Relaxed structures: Fm-3m Au(110) on Cc Cu2SiS3(010)

6 cells of Au(110) on 2 of Cu2SiS3(010), with [1-1-1] along [101]; the film is strained by +3.2% and +1.0% in the plane and −2.4% along its normal. The learned potential PET-MAD placed the film on the substrate, for up to three pairs of terminations. DFT then relaxed up to 6 Å on each side of the interface, with the rest of the substrate held and the rest of the film rigid, and the same atoms of each slab alone.

The interface (Au48Cu32S48Si16), relaxed in r2SCAN+rVV10:
144
Lattice="4.2906 5.9656 0 -8.2422 5.9656 0 0 0 46.08" pbc="T T F"
S 0.128 2.326 6.772
S -1.847 8.292 6.772
S -4.173 5.192 6.904
S 2.093 5.192 6.904
Si -4.512 3.282 7.619
Si 1.754 3.282 7.619
Cu -0.395 0.334 7.65
Cu -2.371 6.299 7.65
S -3.074 2.322 8.789
Cu -0.787 2.967 8.754
S -5.05 8.287 8.789
Cu -2.763 8.933 8.754
Cu -5.047 5.957 8.88
Cu 1.22 5.957 8.88
S -7.241 5.27 9.056
S -0.974 5.27 9.056
Cu -4.102 2.993 10.695
Si -8.145 6.096 10.745
Si -1.879 6.096 10.745
Cu -6.078 8.959 10.695
S 0.008 2.228 10.782
S -1.968 8.194 10.782
S -3.974 5.309 10.851
S 2.293 5.309 10.851
S -7.11 5.3 12.54
S -0.844 5.3 12.54
Si -5.024 6.106 12.638
Si 1.243 6.106 12.638
S -5.111 8.199 12.633
S 1.155 8.199 12.633
Cu -0.987 2.99 12.67
Cu -2.963 8.956 12.67
S -4.135 5.275 14.344
S 2.131 5.275 14.344
Cu -0.013 0.014 14.411
Cu -1.989 5.98 14.411
Cu -4.134 2.997 14.525
Cu 2.132 2.997 14.525
S -0.014 2.292 14.592
S -1.99 8.258 14.592
Si -0.903 3.124 16.297
S -0.99 5.216 16.302
Cu -5.108 5.973 16.266
Cu 1.159 5.973 16.266
Si -2.878 9.089 16.297
S -2.966 11.182 16.302
S -2.989 2.317 16.395
S -4.965 8.283 16.395
S 0.144 2.317 18.073
S -1.832 8.283 18.073
Cu 0.001 0.007 18.203
Si -4.036 3.124 18.172
Si 2.231 3.124 18.172
S -4.123 5.216 18.167
S 2.143 5.216 18.167
Cu -1.975 5.973 18.203
S -3.147 2.292 19.877
Cu -1.001 2.997 19.944
S -5.123 8.258 19.877
Cu -2.976 8.963 19.944
S -7.269 5.275 20.125
S -1.002 5.275 20.125
Cu -5.122 5.98 20.058
Cu 1.145 5.98 20.058
Si 0.085 0.141 21.83
S -0.002 2.234 21.836
Cu -4.12 2.99 21.799
Cu 2.146 2.99 21.799
Si -1.891 6.106 21.83
S -1.978 8.199 21.836
S -3.977 5.3 21.929
S 2.289 5.3 21.929
S -7.109 5.306 23.627
S -0.854 5.316 23.625
Cu -1.011 3.019 23.721
Si -5.008 6.103 23.727
Si 1.238 6.12 23.698
S -5.069 8.2 23.662
S 1.147 8.213 23.684
Cu -2.931 8.963 23.762
Cu 2.007 3.005 25.414
S -4.108 5.292 25.447
S 2.115 5.276 25.409
Cu -0.023 0.074 25.498
S -0.088 2.319 25.648
Cu -4.13 3.017 25.579
Cu -1.933 6.026 25.556
S -1.981 8.287 25.707
Cu 0.79 6.17 27.01
Cu -5.231 6.235 27.217
Si -3.117 9.046 27.326
S -2.956 11.194 27.347
S -3.014 2.342 27.405
S -5.18 8.458 27.351
Si -0.928 2.986 27.504
S -1.147 5.161 27.506
Au 0.23 2.507 29.476
Au -3.889 5.523 29.474
Au 0.425 5.513 29.539
Au -3.921 11.554 29.53
Au -3.553 8.349 29.551
Au 0.318 8.613 29.574
Au 2.406 3.945 30.814
Au -5.901 7.032 30.809
Au -1.703 10.059 30.823
Au -1.811 4.067 30.898
Au -1.637 6.967 30.892
Au 2.375 6.991 30.887
Au 0.28 2.52 32.278
Au -3.868 5.544 32.311
Au 0.339 5.488 32.328
Au -3.799 8.502 32.327
Au 0.37 8.527 32.326
Au -3.754 11.478 32.281
Au -1.778 4.017 33.708
Au 2.392 4.027 33.714
Au -5.928 7 33.698
Au -1.745 7.01 33.721
Au 2.454 7.03 33.714
Au -1.689 10.017 33.69
Au 0.273 2.539 35.148
Au -3.848 5.522 35.148
Au 0.33 5.522 35.148
Au -3.791 8.504 35.148
Au 0.386 8.504 35.148
Au -3.735 11.487 35.148
Au -1.787 4.03 36.507
Au 2.39 4.03 36.507
Au -5.909 7.013 36.507
Au -1.731 7.013 36.507
Au 2.447 7.013 36.507
Au -1.674 9.996 36.507
Au 0.275 2.536 38.098
Au -3.846 5.519 38.098
Au 0.331 5.519 38.098
Au -3.79 8.502 38.098
Au 0.388 8.502 38.098
Au -3.734 11.485 38.098
Au -1.784 4.027 39.271
Au 2.393 4.027 39.271
Au -5.906 7.01 39.271
Au -1.728 7.01 39.271
Au 2.45 7.01 39.271
Au -1.672 9.993 39.271

The strained slab of Fm-3m Au(110) alone (Au48), relaxed in r2SCAN+rVV10:
48
Lattice="4.2906 5.9656 0 -8.2422 5.9656 0 0 0 23.04" pbc="T T F"
Au 0.272 2.55 6.664
Au -3.849 5.533 6.664
Au 0.328 5.533 6.664
Au -3.793 8.516 6.664
Au 0.385 8.516 6.664
Au -3.736 11.499 6.664
Au -1.789 4.041 7.849
Au 2.389 4.041 7.849
Au -5.91 7.024 7.849
Au -1.733 7.024 7.849
Au 2.445 7.024 7.849
Au -1.676 10.007 7.849
Au 0.269 2.549 9.43
Au -3.852 5.532 9.43
Au 0.326 5.532 9.43
Au -3.796 8.515 9.43
Au 0.382 8.515 9.43
Au -3.739 11.498 9.43
Au -1.792 4.04 10.764
Au 2.386 4.04 10.764
Au -5.913 7.023 10.764
Au -1.735 7.023 10.764
Au 2.443 7.023 10.764
Au -1.679 10.006 10.764
Au 0.269 2.548 12.25
Au -3.852 5.531 12.25
Au 0.325 5.531 12.25
Au -3.796 8.514 12.25
Au 0.382 8.514 12.25
Au -3.739 11.497 12.25
Au -1.792 4.04 13.61
Au 2.386 4.04 13.61
Au -5.913 7.023 13.61
Au -1.735 7.023 13.61
Au 2.442 7.023 13.61
Au -1.679 10.005 13.61
Au 0.27 2.546 15.2
Au -3.851 5.528 15.2
Au 0.327 5.528 15.2
Au -3.794 8.511 15.2
Au 0.383 8.511 15.2
Au -3.738 11.494 15.2
Au -1.789 4.037 16.374
Au 2.389 4.037 16.374
Au -5.91 7.02 16.374
Au -1.732 7.02 16.374
Au 2.445 7.02 16.374
Au -1.676 10.002 16.374
